Relaxed point defects in MgTa2N3 (P63/mcm)

Each is one defect in a periodic cell, named by the atoms that it adds and removes. Nearby atoms may have rearranged, and its site needn't be the most stable one. Unless it was free, the lattice is the bulk crystal's, which may come from another functional.

As in place of one N atom (AsMg16N47Ta32), relaxed in r2SCAN:
96
Lattice="-10.4149 0 0 5.2074 -9.0196 0 0 0 10.4452" pbc="T T T"
Ta 0.015 -9.018 0.021
Mg -2.597 -7.509 0.016
Mg 2.605 -7.519 0.008
Mg -5.211 -6.004 0.014
Mg 0.01 -6.005 0.014
Ta -7.804 -4.508 -0.001
Ta -2.597 -4.508 -0.001
Mg -5.197 -3.012 0.014
Mg -0.004 -3.012 0.014
Mg -7.804 -1.508 0.016
Mg -2.602 -1.497 0.008
N -1.71 -9.018 1.249
N 3.496 -9.018 1.248
N -4.363 -7.538 1.244
N 0.845 -1.479 1.244
N 0.863 -7.527 1.257
N -1.743 -5.987 1.251
N 3.456 -5.992 1.254
N -4.315 -4.508 1.254
N 0.892 -4.509 1.254
N -6.951 -3.03 1.251
N -1.751 -3.024 1.254
N -4.345 -1.49 1.257
Ta -3.461 -9.018 2.593
Ta 1.728 -9.018 2.606
Ta -0.868 -7.502 2.6
Ta 4.319 -7.491 2.589
Ta -3.479 -6.011 2.6
Ta 1.726 -6.02 2.615
Ta -6.059 -4.516 2.609
Ta -0.852 -4.5 2.609
Ta -3.481 -2.997 2.615
Ta 1.728 -3.005 2.6
Ta -6.075 -1.515 2.6
Ta -0.888 -1.526 2.59
N -1.695 -9.018 3.948
N 3.383 -9.018 3.925
N -4.372 -7.507 3.925
N -1.722 -5.943 3.946
N -6.93 -3.074 3.946
N 0.835 -1.51 3.926
N 0.844 -7.536 3.974
N 3.457 -5.998 3.972
N -4.31 -4.511 3.976
N 0.897 -4.506 3.976
N -1.75 -3.018 3.972
N -4.363 -1.481 3.974
Ta 5.07 -9.018 5.02
Mg -2.525 -7.359 5.074
Mg -7.733 -1.657 5.074
Mg 2.577 -7.505 5.236
Mg -5.202 -6.026 5.238
Mg 0.011 -5.998 5.224
Ta -2.603 -4.476 5.247
Ta 2.604 -4.541 5.246
Mg -5.197 -3.019 5.224
Mg 0.005 -2.99 5.238
Mg -2.631 -1.512 5.236
Ta -0.004 -9.018 5.251
As -3.408 -9.018 6.407
N 1.716 -9.018 6.483
N -0.815 -7.518 6.497
N 4.329 -7.538 6.473
N -3.455 -5.959 6.487
N 1.747 -5.997 6.481
N -6.095 -4.509 6.481
N -0.888 -4.508 6.481
N 1.753 -3.058 6.487
N -3.461 -3.02 6.481
N -6.023 -1.498 6.497
N -0.878 -1.478 6.473
Ta 3.461 -9.018 7.832
Ta -1.718 -6.017 7.849
Ta 3.474 -6.02 7.843
Ta -4.351 -4.494 7.845
Ta 0.856 -4.522 7.845
Ta -6.925 -3 7.849
Ta -1.734 -2.997 7.843
Ta -1.613 -9.018 7.944
Ta 0.896 -7.495 7.852
Ta -4.377 -7.416 7.904
Ta 0.83 -1.601 7.904
Ta -4.311 -1.522 7.852
N 1.727 -9.018 9.207
N -0.82 -7.5 9.232
N 4.32 -7.52 9.213
N -3.454 -5.971 9.221
N 1.753 -5.991 9.207
N -6.094 -4.507 9.203
N -0.887 -4.509 9.203
N -3.455 -3.025 9.207
N 1.754 -3.046 9.221
N -6.027 -1.517 9.232
N -0.888 -1.496 9.213
N -3.479 -9.018 9.252
Ta -5.191 -9.018 10.398
